Relaxed structures: amorphous Hf71Ti24Si5 oxide

A learned potential made each cell by melting and quenching, and DFT then relaxed it at 0 K.

A cell of the glass, with its volume free (Hf24O68Si2Ti8), relaxed in r2SCAN+rVV10:
102
Lattice="10.7056 0 0 0 10.7056 0 0 0 10.7056" pbc="T T T"
Hf 1.542 2.627 0.206
Ti 4.111 6.906 0.235
O 6.363 3.132 0.354
O 0.307 4.349 0.413
Hf 2.148 9.789 0.391
Ti 4.613 3.54 0.601
O 8.448 9.971 0.705
O 3.509 8.435 0.858
O 0.244 9.802 1.084
O 6.018 10.28 1.113
O 5.502 6.618 1.315
O 2.706 3.813 1.362
O 3.202 0.353 1.536
Ti 1.529 5.316 1.474
Hf 9.811 0.753 1.617
O 8.522 4.77 1.728
O 0.703 1.897 2.019
O 0.597 6.901 1.974
Hf 7.089 3.39 2.215
O 8.431 7.646 2.204
O 8.124 1.662 2.328
Ti 4.711 0.284 2.44
O 5.207 4.374 2.418
O 3.021 6.232 2.414
Hf 7.37 9.305 2.448
O 5.279 2.002 2.537
Hf 9.589 6.246 2.885
Ti 4.893 6.458 3.034
O 5.646 8.443 3.078
O 0.524 4.655 3.167
O 9.281 10.261 3.27
O 1.656 9.053 3.403
Ti 1.821 7.333 3.556
O 2.995 2.472 3.929
Hf 0.912 2.789 3.923
O 6.645 10.563 3.909
Ti 4.617 3.239 4.059
O 6.361 6.168 4.07
O 4.042 10.63 4.162
O 7.086 3.379 4.264
O 10.481 7.534 4.26
O 3.771 7.633 4.337
O 9.773 2.286 4.357
Hf 8.2 1.09 4.506
Hf 0.095 9.687 4.623
O 4.203 4.927 4.701
O 1.233 0.599 4.762
O 8.71 5.915 4.8
Hf 5.242 9.201 4.979
O 1.688 6.374 5.248
Si 7.296 6.669 5.26
O 7.334 8.275 5.299
O 5.035 2.052 5.454
Hf 3.008 1.116 5.718
O 9.105 10.372 5.773
O 1.581 2.925 5.918
Hf 3.571 6.393 5.964
Hf 7.827 3.921 6.057
Hf 10.447 6.478 6.148
O 7.726 1.913 6.294
O 9.753 4.386 6.329
O 0.516 8.699 6.352
O 5.141 7.656 6.535
O 3.655 9.802 6.515
O 6.936 5.764 6.593
O 6.251 10.21 6.691
O 9.056 7.445 7.141
Hf 8.178 9.221 7.118
Hf 5.96 1.623 7.339
Hf 0.426 3.356 7.432
O 1.959 0.575 7.526
O 3.936 1.981 7.531
O 3.954 5.079 7.481
O 6.428 3.59 7.651
O 0.775 5.504 7.682
O 2.691 7.4 7.67
Hf 1.793 9.256 7.729
O 10.167 1.66 7.859
Hf 4.868 8.962 8.081
Hf 5.827 5.396 8.434
Hf 2.458 5.491 8.754
Ti 3.306 1.003 8.944
O 9.231 3.666 8.947
O 6.746 8.894 8.855
O 9.016 9.798 8.905
O 5.28 0.404 8.968
O 7.645 1.418 8.969
O 1.743 3.522 9.008
Si 9.171 2.021 9.059
O 4.801 7.204 9.237
O 3.304 9.736 9.239
O 0.94 8.826 9.502
O 7.266 5.564 9.69
O 4.437 4.851 10.032
Hf 7.012 10.484 10.004
O 1.689 0.805 10.064
O 9.701 6.805 10.308
O 3.672 2.248 10.359
Hf 8.99 5.033 10.432
Hf 9.869 8.739 10.37
O 9.793 1.703 10.537
O 2.282 6.213 10.591

A cell of the glass, with its volume free (Hf24O66SiTi8), relaxed in r2SCAN+rVV10:
99
Lattice="10.8843 0 0 0 10.8843 0 0 0 10.8843" pbc="T T T"
O 4.087 1.425 0.089
Hf 8.998 1.179 0.162
O 10.874 1.863 0.226
O 3.431 4.332 0.195
O 4.353 6.746 0.227
Ti 2.263 9.407 0.224
Ti 1.653 1.396 0.306
O 6.482 9.086 0.383
O 7.297 5.593 0.559
Hf 7.764 7.535 0.646
Hf 5.47 0.055 0.769
O 5.86 3.56 0.768
O 1.515 7.794 0.831
O 3.956 9.513 0.817
O 9.794 7.031 1.248
Hf 2.692 6.046 1.376
O 1.415 10.633 1.385
O 9.259 10.56 1.455
Hf 7.736 3.939 1.625
Hf 4.146 2.936 1.71
O 2.303 2.02 2.014
O 8.219 1.989 1.981
O 5.477 1.317 2.305
O 9.521 4.458 2.301
O 3.959 4.931 2.48
O 1.115 5.463 2.457
O 7.387 7.417 2.552
Ti 10.327 5.927 2.715
O 2.939 7.278 3.057
Hf 9.051 0.574 3.208
Hf 1.62 0.5 3.301
O 6.929 4.529 3.395
O 10.801 1.338 3.61
O 4.437 2.93 3.732
O 7.107 0.024 3.763
O 3.152 9.999 3.774
O 0.607 9.352 3.923
Hf 6.233 2.09 4.135
Hf 7.34 6.469 4.218
Ti 2.195 8.349 4.194
O 9.518 6.591 4.285
Hf 4.315 4.847 4.436
O 5.346 6.641 4.423
O 8.269 2.207 4.721
O 2.333 4.224 5.041
O 8 8.446 4.964
O 2.49 1.24 5.068
O 9.322 10.53 5.174
O 0.987 7.126 5.264
Hf 10.096 8.452 5.294
Ti 7.24 10.066 5.356
O 5.424 0.97 5.503
Hf 3.89 10.605 5.563
O 5.719 3.794 5.655
O 5.551 9.256 5.715
O 3.078 8.579 5.921
Ti 1.931 2.759 6.114
O 3.709 5.969 6.162
Ti 5.005 7.467 6.241
Hf 9.24 1.616 6.288
Ti 1.865 5.837 6.338
O 0.279 2.117 6.403
O 6.761 6.576 6.479
O 7.659 0.371 6.83
O 0.275 9.499 6.966
O 9.415 7.724 7.12
O 3.416 2.551 7.345
O 1.421 4.324 7.39
Hf 5.299 3.456 7.519
O 3.145 10.616 7.453
O 8.585 2.818 7.778
Hf 2.048 8.832 7.808
O 1.774 6.815 7.868
O 4.789 7.832 7.945
Hf 7.818 6.921 8.133
O 5.606 1.685 8.343
O 7.511 9.065 8.29
Hf 9.71 9.3 8.45
Hf 6.944 0.097 8.712
O 4.261 4.764 8.708
O 9.004 5.343 8.734
O 6.695 4.283 8.845
Hf 3.635 1.069 8.921
Si 8.32 3.887 8.977
O 9.084 0.203 9.179
Hf 2.331 4.38 9.227
O 5.087 10.377 9.43
O 0.506 8.812 9.462
O 2.16 2.466 9.606
O 2.979 8.54 9.555
O 6.48 6.941 9.69
O 9.085 7.818 9.829
O 2.098 0.02 9.893
Hf 4.959 8.339 9.944
Hf 5.444 5.135 10.45
O 1.22 5.504 10.437
O 8.553 3.235 10.456
Hf 0.071 7.109 10.493
O 7.013 0.832 10.611

A cell of the glass, with its volume free (Hf23O66Si2Ti8), relaxed in r2SCAN+rVV10:
99
Lattice="10.55 0 0 0 10.55 0 0 0 10.55" pbc="T T T"
O 1.008 5.691 0.223
O 7.534 0.789 0.411
O 6.491 3.284 0.388
Hf 8.669 7.3 0.356
Hf 4.737 6.935 0.504
O 2.717 7.494 0.746
Ti 4.795 3.834 0.824
Ti 9.272 1.169 0.989
O 1.816 9.922 1.041
Hf 2.727 1.185 1.096
Hf 8.223 4.254 1.439
O 0.998 2.282 1.454
Hf 6.344 10.124 1.691
O 10.186 4.511 1.829
O 4.45 0.39 1.896
O 5.324 5.336 1.878
O 10.114 7.543 1.862
O 7.856 8.817 1.903
O 8.006 6.204 2.014
O 5.102 8.327 1.955
O 3.771 2.972 2.137
O 10.014 0.125 2.274
Hf 1.317 8.342 2.332
O 8.819 2.38 2.38
O 6.526 1.32 2.902
O 1.78 6.44 3.145
O 2.444 0.914 3.361
Hf 0.415 1.529 3.425
O 7.522 4.098 3.444
Hf 8.678 7.622 3.433
Hf 4.537 1.679 3.503
Hf 0.363 5.077 3.578
Ti 5.025 8.153 3.735
O 3.003 8.774 3.851
Ti 7.671 2.299 3.962
Hf 5.904 5.266 3.967
O 6.622 7.19 3.981
O 0.247 8.377 4.125
O 0.719 3.287 4.249
O 4.223 6.465 4.188
O 5.797 9.751 4.168
O 5.351 3.297 4.48
O 9.222 1.59 4.635
O 9.382 5.934 4.559
O 8.335 8.854 5.015
Hf 2.447 6.98 5.076
O 0.736 0.312 5.227
Hf 2.71 10.308 5.207
O 3.986 1.307 5.419
O 6.789 1.333 5.588
O 1.212 5.531 5.634
O 6.227 5.271 5.932
Hf 10.259 9.049 6.012
Hf 6.868 9.851 6.013
O 1.906 8.639 6.254
O 4.384 9.358 6.402
Hf 10.003 1.769 6.539
Hf 5.419 2.612 6.502
O 9.109 3.572 6.527
O 8.825 10.463 6.641
Hf 10.003 5.502 6.671
O 3.631 6.655 6.711
O 10.016 7.412 7.011
O 1.342 1.968 7.092
O 3.787 3.644 7.132
Si 6.602 6.155 7.247
O 6.595 7.837 7.218
O 8.095 5.643 7.633
Ti 3.45 8.385 7.653
O 4.669 1.291 7.912
O 0.103 9.952 7.979
O 6.875 10.393 8.135
O 6.641 2.881 8.161
O 9.029 1.744 8.34
Hf 2.814 2.125 8.321
Hf 3.617 5.284 8.254
O 5.599 5.574 8.368
O 10.391 4.485 8.52
O 2.624 9.669 8.65
Ti 8.91 10.412 8.617
Hf 8.464 3.807 8.665
O 2.249 6.8 8.702
O 4.592 7.887 9.118
Ti 6.378 8.7 9.087
O 2.269 3.819 9.239
O 8.306 8.745 9.405
Hf 5.98 1.438 9.516
Ti 1.112 9.94 9.645
O 1.779 1.22 9.81
O 0.443 8.144 10.088
O 9.976 0.138 10.172
O 8.493 5.373 10.224
Si 1.608 7.013 10.157
O 4.215 2.158 10.289
O 4.055 5.159 10.311
O 5.628 9.998 10.271
Hf 0.592 3.847 10.444
O 9.249 2.971 10.49
O 6.61 7.383 10.455

A cell of the glass, with its volume free (Hf24O68Si2Ti8), relaxed in r2SCAN+rVV10:
102
Lattice="10.7574 0 0 0 10.7574 0 0 0 10.7574" pbc="T T T"
O 2.572 3.211 0.169
O 3.124 10.136 0.251
O 5.68 9.104 0.532
Hf 9.799 2.046 0.593
O 9.263 0.131 0.712
Ti 7.757 9.964 0.71
O 0.935 1.157 1.064
O 4.344 1.657 1.129
Hf 4.196 3.87 1.129
Hf 4.586 7.212 1.063
O 9.897 7.511 1.104
Hf 7.892 6.893 1.25
O 2.391 7.694 1.181
O 0.859 5.058 1.327
O 6.588 0.538 1.398
Hf 4.722 10.42 1.877
O 8.263 5.145 2.128
O 6.357 3.276 2.207
O 4.073 5.598 2.187
Hf 0.676 6.814 2.151
O 7.947 8.911 2.246
O 9.164 2.689 2.34
O 6.322 6.874 2.611
O 4.463 8.561 2.609
Hf 0.81 0.008 2.722
Si 7.941 3.693 2.702
O 2.827 10.461 2.921
O 3.558 3.472 3.331
O 0.829 8.773 3.271
O 9.74 0.062 3.683
O 2.141 6.631 3.675
O 10.315 6.504 3.79
Hf 2.891 8.608 3.894
O 6.067 10.644 3.893
Ti 3.492 5.414 3.979
Hf 5.518 3.015 4.069
O 1.036 1.311 4.184
Hf 8.035 9.711 4.157
O 7.638 3.514 4.316
O 5.32 4.964 4.406
Ti 6.071 6.741 4.394
O 4.257 1.439 4.545
O 4.272 7.076 4.765
Ti 0.154 7.616 5.038
Hf 2.391 2.472 5.143
O 6.754 8.343 5.074
Si 5.088 0.16 5.211
O 9.274 8.447 5.331
Ti 10.1 1.111 5.392
O 2.574 4.51 5.45
O 4.008 9.709 5.373
O 1.832 8.55 5.644
O 8.33 0.265 5.653
O 7.413 5.934 5.715
O 5.822 3.12 6.062
O 0.542 2.592 6.185
O 0.701 6.332 6.279
Hf 7.55 4.05 6.45
O 8.877 2.371 6.535
O 0.059 10.69 6.549
O 5.838 0.62 6.553
O 3.209 1.973 6.798
Hf 7.846 7.682 6.79
Ti 2.054 5.457 6.998
Ti 3.245 8.788 6.985
O 3.266 6.9 7.517
Hf 7.67 0.694 7.578
O 7.532 9.437 7.713
Hf 4.741 2.733 7.771
O 9.424 7.274 7.852
O 4.621 9.473 7.897
Hf 10.38 2.939 7.997
O 3.668 4.437 8.009
O 8.806 4.264 8.117
O 6.25 4.739 8.053
O 6.249 7.244 8.095
O 1.054 4.469 8.18
O 2.05 9.466 8.189
Ti 0.387 10.624 8.376
O 6.735 2.302 8.451
O 9.582 1.027 8.659
Hf 4.717 5.956 8.832
O 1.366 1.287 8.885
Hf 6.022 8.947 9.176
O 4.363 1.481 9.34
O 6.927 0.051 9.648
Hf 7.476 4.476 9.69
O 1.036 6.786 9.746
Hf 9.842 7.534 9.719
O 4.142 7.803 9.816
O 0.199 9.331 9.777
O 10.676 3.32 10.065
Hf 2.205 8.502 10.091
Hf 1.45 4.778 10.259
O 8.741 5.876 10.306
O 7.98 8.422 10.323
O 5.541 3.727 10.384
Hf 2.661 1.258 10.468
Hf 6.137 1.73 10.521
O 3.529 5.474 10.538
O 7.984 2.758 10.666
O 6.176 6.247 10.751

A cell of the glass, with its volume free (Hf24O66SiTi8), relaxed in r2SCAN+rVV10:
99
Lattice="10.5918 0 0 0 10.5918 0 0 0 10.5918" pbc="T T T"
O 2.562 3.463 0.159
Ti 4.761 10.016 0.192
O 3.761 5.91 0.319
Hf 10.265 6.436 0.393
O 5.923 8.732 0.438
O 0.78 0.774 0.488
O 1.466 7.489 0.583
Hf 6.521 2.104 0.845
Ti 9.115 3.599 0.868
O 5.301 3.864 1.054
O 3.265 9.495 1.118
Hf 1.25 2.61 1.35
O 4.864 1.011 1.456
O 0.103 4.588 1.578
Hf 9.707 0.035 1.932
O 7.714 0.815 1.971
O 9.913 2.121 2.035
Hf 4.852 5.658 2.038
O 6.612 6.394 2.007
O 7.728 3.435 2.053
O 9.925 6.977 2.249
Hf 2.091 8.399 2.313
O 8.379 9.097 2.523
O 2.243 1.543 2.654
O 3.794 7.313 2.95
O 0.623 9.748 2.946
Ti 3.87 0.831 3.071
Hf 8.004 7.204 3.173
O 2.244 4.938 3.315
Hf 0.249 5.551 3.534
Hf 8.59 2.531 3.747
O 5.172 10.149 3.707
Hf 7.147 10.274 3.714
O 4.961 4.564 3.81
O 8.748 5.421 3.806
O 2.936 9.741 3.791
O 6.729 1.687 4.096
O 10.426 3.494 4.095
O 9.196 0.606 4.152
O 1.028 7.312 4.189
O 6.431 8.105 4.289
O 4.052 2.044 4.458
Hf 4.389 8.407 4.628
Ti 3.356 4.926 4.774
Hf 1.366 10.245 4.985
Hf 5.76 3.106 5.168
O 7.614 3.748 5.189
O 8.711 7.505 5.191
O 1.262 1.572 5.579
O 3.706 6.516 5.568
O 0.011 5.447 5.733
O 7.368 10.11 5.716
Ti 0.427 3.22 5.787
O 2.206 3.84 5.778
Hf 8.502 5.467 5.895
O 2.215 8.593 5.941
O 10.429 9.496 6.112
O 9.421 2.268 6.271
Hf 0.404 7.47 6.276
O 4.561 4.236 6.38
O 2.968 0.165 6.501
Hf 3.211 2.145 6.513
O 6.635 6.183 6.476
Hf 8.993 0.295 6.602
Hf 7.223 8.23 6.571
O 5.055 8.394 6.574
O 5.24 1.77 6.779
Hf 4.779 6.255 7.379
O 9.01 6.88 7.474
O 0.373 3.591 7.679
O 7.633 1.474 7.827
O 8.325 4.406 7.752
Hf 2.912 9.198 7.82
O 8.213 9.518 7.946
O 1.446 7.481 8.022
O 10.164 0.852 8.445
Ti 5.915 1.116 8.396
O 2.937 2.713 8.402
Hf 9.188 2.741 8.455
O 3.098 5.201 8.529
O 6.645 7.726 8.576
O 3.858 7.612 8.752
O 5.789 5.23 8.912
Hf 7.742 6.016 8.883
O 4.471 10.347 8.893
Ti 1.526 3.836 9.06
O 1.506 9.864 9.069
O 5.53 2.464 9.525
Ti 2.487 6.683 9.622
Si 0.25 0.041 9.702
O 0.926 5.524 9.652
Hf 4.352 4.084 9.836
Hf 7.609 9.087 9.839
O 6.63 0.344 10.108
O 0.053 3.049 10.085
O 8.711 7.437 10.193
O 8.174 2.526 10.259
O 8.755 5.057 10.416
O 9.542 9.908 10.512

A cell of the glass, with its volume free (Hf23O66Si2Ti8), relaxed in r2SCAN+rVV10:
99
Lattice="10.662 0 0 0 10.662 0 0 0 10.662" pbc="T T T"
O 2.625 9.099 0.007
O 10.251 9.989 0.043
Hf 3.893 1.459 0.067
Ti 3.907 4.814 0.09
O 0.419 7.157 0.1
Ti 9.122 3.049 0.222
O 5.849 5.299 0.241
O 3.74 6.764 0.417
O 5.83 8.54 0.424
O 2.105 5.086 0.507
Ti 1.36 3.335 0.849
Hf 8.455 0.019 1.048
O 10.402 4.321 1.029
Ti 6.565 6.821 1.083
Ti 4.086 8.317 1.154
Hf 0.952 8.939 1.174
O 4.221 3.292 1.26
O 7.869 3.494 1.383
O 4.494 0.149 1.548
Hf 9.932 6.192 1.586
O 9.492 1.6 1.736
O 2.084 1.936 1.948
O 8.027 6.427 2.02
O 6.892 1.019 2.251
O 8.763 9.427 2.444
O 5.374 7.271 2.489
O 0.105 7.715 2.571
O 2.917 8.686 2.563
O 0.69 10.26 2.666
Si 5.372 0.658 2.82
O 1.711 4.274 2.849
Ti 3.415 3.432 3.024
Hf 8.237 2.435 3.118
O 4.651 1.939 3.547
O 4.316 4.904 3.453
O 9.911 5.362 3.457
Hf 1.159 1.22 3.714
O 7.562 4.091 4.015
Hf 10.052 9.121 4.029
O 5.516 10.252 4.042
O 10.208 2.596 4.174
Hf 5.42 6.279 4.246
Si 8.573 5.253 4.423
Ti 3.049 9.16 4.41
O 2.815 0.328 4.618
O 2.367 2.788 4.648
Hf 0.809 4.352 4.724
O 1.41 8.552 4.702
O 7.91 1.354 4.847
O 7.485 6.463 4.758
O 4.398 7.889 4.9
O 8.243 9.217 5.042
O 10.56 0.197 5.065
Ti 4.038 1.852 5.644
O 4.943 3.331 5.604
O 10.027 7.661 5.596
Hf 6.805 10.481 5.6
O 9.556 4.918 5.678
O 1.713 5.8 5.724
Hf 9.578 1.705 6.171
O 4.814 5.869 6.213
Hf 8.223 7.63 6.414
Hf 1.173 7.584 6.549
O 0.396 3.173 6.626
O 2.965 9.092 6.575
O 5.476 1.014 6.664
O 6.364 8.694 6.729
Hf 4.525 7.762 7.026
O 3.134 2.601 7.222
O 8.12 0.393 7.3
O 8.427 2.976 7.307
Hf 4.387 4.251 7.313
O 8.076 5.884 7.486
Hf 9.76 4.624 7.697
O 10.622 1.032 7.878
O 0.113 6.454 7.934
O 8.565 8.53 8.134
O 0.674 9.141 8.103
O 2.652 7.312 8.168
Hf 6.974 1.839 8.329
O 6.023 3.76 8.305
Hf 1.417 2.374 8.486
O 5.721 6.812 8.453
O 4.653 9.188 8.642
Hf 2.634 9.511 8.636
Hf 9.616 10.126 8.748
O 0.836 4.303 8.835
O 3.53 5.086 8.959
Hf 7.027 5.404 9.137
O 2.601 0.734 9.221
Hf 6.6 8.603 9.157
Hf 1.551 6.106 9.394
O 8.78 4.426 9.548
O 5.466 1.501 9.657
O 8.341 1.71 9.829
O 7.738 10.045 9.929
O 2.744 3.019 10.083
O 7.651 7.074 10.177
O 0.343 2.301 10.343
